Relaxed point defects in TiNbZn2Sb4Zr8 (I-42m)

Each is one defect in a periodic cell, named by the atoms that it adds and removes. Nearby atoms may have rearranged, and its site needn't be the most stable one. Unless it was free, the lattice is the bulk crystal's, which may come from another functional.

One Zr vacancy (Nb3Sb12Ti3Zn6Zr23), relaxed in r2SCAN:
47
Lattice="0 10.9966 0 5.4983 -5.4983 8.1779 21.9932 0 16.3557" pbc="T T T"
Zn 0.024 5.512 0.02
Zr 3.016 -0.966 4.08
Zr 4.658 2.382 4.106
Sb 3.74 7.203 4.074
Zn 5.47 -0.014 5.44
Nb 5.526 5.495 5.455
Zr 4.66 -2.368 6.82
Zr 7.889 -0.87 6.809
Zr 6.359 2.368 6.825
Zr 8.645 4.653 6.802
Sb 7.269 7.247 6.847
Ti 5.51 -5.463 8.173
Nb 11.003 0.035 8.191
Sb 9.276 -1.738 9.536
Zr 7.91 0.868 9.54
Zr 10.16 3.126 9.528
Sb 7.269 3.785 9.477
Zr 11.859 7.858 9.54
Sb 12.773 1.748 9.563
Zr 8.652 6.37 9.568
Ti 11.025 0.001 10.916
Zn 10.967 5.48 10.928
Sb 12.755 -1.754 12.251
Zr 14.099 0.846 12.282
Zr 11.864 3.125 12.279
Sb 14.812 3.764 12.294
Zr 13.336 6.36 12.262
Zr 15.641 8.553 12.261
Zn 16.514 -0.02 13.603
Ti 16.506 5.551 13.65
Zr 15.678 2.376 14.924
Sb 14.749 -3.748 14.976
Zr 17.371 -2.379 14.985
Zr 18.893 0.869 14.987
Sb 18.265 3.779 15.032
Zr 19.645 6.368 14.995
Zn 16.517 0.008 16.354
Zr 18.887 -0.868 17.746
Sb 20.252 1.746 17.696
Zr 22.871 3.116 17.745
Zr 19.641 4.65 17.73
Zr 21.186 7.888 17.843
Nb 22.004 0.04 19.071
Zn 22.012 5.469 19.113
Sb 23.772 1.712 20.474
Zr 24.382 4.584 20.457
Sb 25.769 3.764 23.234

One Ti vacancy (Nb3Sb12Ti2Zn6Zr24), relaxed in r2SCAN:
47
Lattice="0 10.9966 0 5.4983 -5.4983 8.1779 21.9932 0 16.3557" pbc="T T T"
Zn 0 5.498 0
Sb 1.686 9.31 1.269
Zr 3.123 -0.871 4.081
Zr 4.627 2.375 4.096
Sb 3.765 7.232 4.077
Zn 5.498 0 5.459
Nb 5.498 5.498 5.465
Zr 4.621 -2.349 6.784
Zr 7.867 -0.879 6.816
Zr 6.376 2.349 6.784
Zr 8.648 4.621 6.784
Sb 7.185 7.185 6.909
Nb 10.997 0 8.178
Zn 10.997 5.498 8.178
Zr 7.867 0.879 9.54
Zr 10.118 3.129 9.54
Zr 11.875 7.867 9.54
Sb 9.269 -1.728 9.562
Sb 12.724 1.728 9.562
Zr 8.648 6.376 9.572
Ti 10.997 0 10.936
Zn 10.997 5.498 10.896
Sb 12.73 -1.733 12.255
Zr 14.12 0.871 12.274
Zr 11.867 3.123 12.274
Sb 14.761 3.765 12.278
Zr 13.372 6.369 12.259
Zr 15.624 8.621 12.259
Zn 16.495 0 13.637
Ti 16.495 5.498 13.597
Sb 14.767 -3.77 14.972
Zr 17.374 -2.369 14.993
Zr 18.844 0.878 14.962
Zr 15.616 2.369 14.993
Sb 18.223 3.77 14.972
Zr 19.624 6.377 14.993
Sb 20.307 1.686 17.624
Zr 18.844 -0.878 17.75
Zr 22.871 3.149 17.75
Zr 19.624 4.62 17.718
Zr 21.115 7.847 17.75
Nb 21.993 0 19.069
Zn 21.993 5.498 19.074
Zr 22.864 -3.123 20.437
Sb 23.727 1.733 20.456
Zr 24.369 4.627 20.452
Sb 25.805 3.812 23.265

One Nb vacancy (Nb2Sb12Ti3Zn6Zr24), relaxed in r2SCAN:
47
Lattice="0 10.9966 0 5.4983 -5.4983 8.1779 21.9932 0 16.3557" pbc="T T T"
Sb 1.659 9.337 1.447
Zr 3.171 -0.885 4.11
Zr 4.612 2.36 4.105
Sb 3.774 7.222 4.056
Zn 5.498 0 5.446
Nb 5.498 5.498 5.489
Zr 4.635 -2.387 6.815
Zr 7.885 -0.863 6.815
Zr 6.361 2.387 6.815
Zr 8.61 4.635 6.815
Sb 7.248 7.248 6.846
Ti 5.498 5.498 8.128
Zn 10.997 5.498 8.184
Zr 7.859 0.886 9.525
Zr 10.11 3.138 9.525
Zr 8.669 6.384 9.52
Zr 11.883 7.859 9.525
Sb 9.273 -1.724 9.574
Sb 12.721 1.724 9.574
Ti 10.997 0 10.904
Zn 10.997 5.498 10.904
Sb 12.721 -1.724 12.234
Sb 14.836 3.839 12.183
Zr 14.135 0.886 12.283
Zr 11.883 3.138 12.283
Zr 13.324 6.384 12.288
Zr 15.61 8.669 12.288
Zn 16.495 0 13.624
Ti 16.495 5.498 13.679
Sb 14.745 -3.749 14.962
Zr 17.358 -2.387 14.992
Zr 18.882 0.863 14.993
Zr 15.632 2.387 14.992
Sb 18.244 3.749 14.962
Zr 19.606 6.361 14.992
Nb 16.495 5.498 16.319
Zn 21.993 5.498 16.362
Zr 18.822 -0.885 17.698
Zr 22.879 3.171 17.698
Zr 19.633 4.612 17.702
Zr 21.108 7.826 17.698
Sb 20.334 1.659 17.803
Zn 21.993 5.498 19.082
Sb 23.653 1.659 20.361
Zr 22.879 -3.171 20.466
Zr 24.353 4.612 20.461
Sb 25.742 3.749 23.201

One Zn vacancy (Nb3Sb12Ti3Zn5Zr24, net moment 0.3 μB), relaxed in r2SCAN:
47
Lattice="0 10.9966 0 5.4983 -5.4983 8.1779 21.9932 0 16.3557" pbc="T T T"
Ti 0 0 0
Sb 1.745 9.256 1.335
Zr 3.125 -0.863 4.107
Zr 4.636 2.377 4.121
Sb 3.758 7.235 4.065
Zn 5.498 0 5.416
Nb 5.498 5.498 5.462
Zr 4.653 -2.357 6.822
Zr 7.847 -0.838 6.845
Zr 6.344 2.357 6.822
Zr 8.618 4.633 6.799
Sb 7.244 7.239 6.843
Nb 10.997 0 8.178
Zn 10.997 5.498 8.178
Zr 7.847 0.838 9.511
Zr 10.127 3.121 9.538
Zr 11.866 7.876 9.538
Sb 9.261 -1.749 9.559
Sb 12.732 1.749 9.559
Zr 8.618 6.364 9.557
Ti 10.997 0 10.898
Zn 10.997 5.498 10.9
Sb 12.736 -1.737 12.243
Zr 14.122 0.863 12.249
Zr 15.632 8.62 12.235
Zr 11.859 3.122 12.298
Sb 14.755 3.761 12.29
Zr 13.37 6.361 12.284
Zn 16.495 0 13.634
Ti 16.495 5.498 13.636
Sb 14.759 -3.749 14.975
Zr 17.364 -2.377 14.995
Zr 18.873 0.866 14.977
Zr 15.625 2.377 14.995
Sb 18.23 3.749 14.975
Zr 19.644 6.336 15.022
Zr 18.873 -0.866 17.734
Sb 20.248 1.741 17.691
Zr 22.838 3.142 17.711
Zr 19.644 4.66 17.689
Zr 21.148 7.855 17.711
Nb 21.993 0 19.071
Zn 21.993 5.498 19.118
Zr 22.856 -3.122 20.413
Zr 24.367 4.635 20.427
Sb 23.733 1.737 20.468
Sb 25.746 3.758 23.199

One Sb vacancy (Nb3Sb11Ti3Zn6Zr24, net moment 1.7 μB), relaxed in r2SCAN:
47
Lattice="0 10.9966 0 5.4983 -5.4983 8.1779 21.9932 0 16.3557" pbc="T T T"
Zn 0.018 5.516 0.023
Sb 1.758 9.266 1.371
Zr 3.096 -0.808 4.104
Zr 4.562 2.356 4.12
Sb 3.776 7.24 4.089
Zn 5.507 0.02 5.464
Nb 5.506 5.506 5.491
Zr 4.647 -2.368 6.825
Zr 7.886 -0.849 6.837
Zr 6.362 2.401 6.826
Zr 8.629 4.647 6.825
Sb 7.25 7.25 6.84
Zn 11.014 5.517 8.201
Sb 9.257 -1.739 9.606
Zr 7.892 0.872 9.565
Sb 12.753 1.757 9.6
Zr 10.152 3.136 9.562
Zr 8.638 6.367 9.561
Zr 11.868 7.892 9.565
Ti 11.011 0.015 10.916
Zn 11.008 5.519 10.938
Sb 12.738 -1.723 12.267
Zr 14.156 0.913 12.301
Zr 11.909 3.16 12.301
Sb 14.856 3.859 12.281
Zr 13.386 6.394 12.29
Zr 15.686 8.594 12.282
Zn 16.515 0.008 13.641
Ti 16.634 5.637 13.641
Sb 14.75 -3.741 15.008
Zr 17.356 -2.361 15.032
Zr 18.896 0.863 15.003
Zr 15.646 2.387 15.015
Sb 18.252 3.753 15.008
Zr 19.632 6.36 15.032
Nb 16.518 -5.476 16.36
Ti 22.012 0.019 16.413
Sb 20.263 1.758 17.726
Zr 22.862 3.14 17.738
Zr 19.631 4.654 17.74
Zr 18.88 -0.844 17.754
Zr 21.15 7.884 17.754
Zn 22.014 5.509 19.116
Nb 22.199 0.206 19.156
Zr 22.889 -3.109 20.468
Zr 24.35 4.562 20.476
Sb 25.746 3.752 23.201
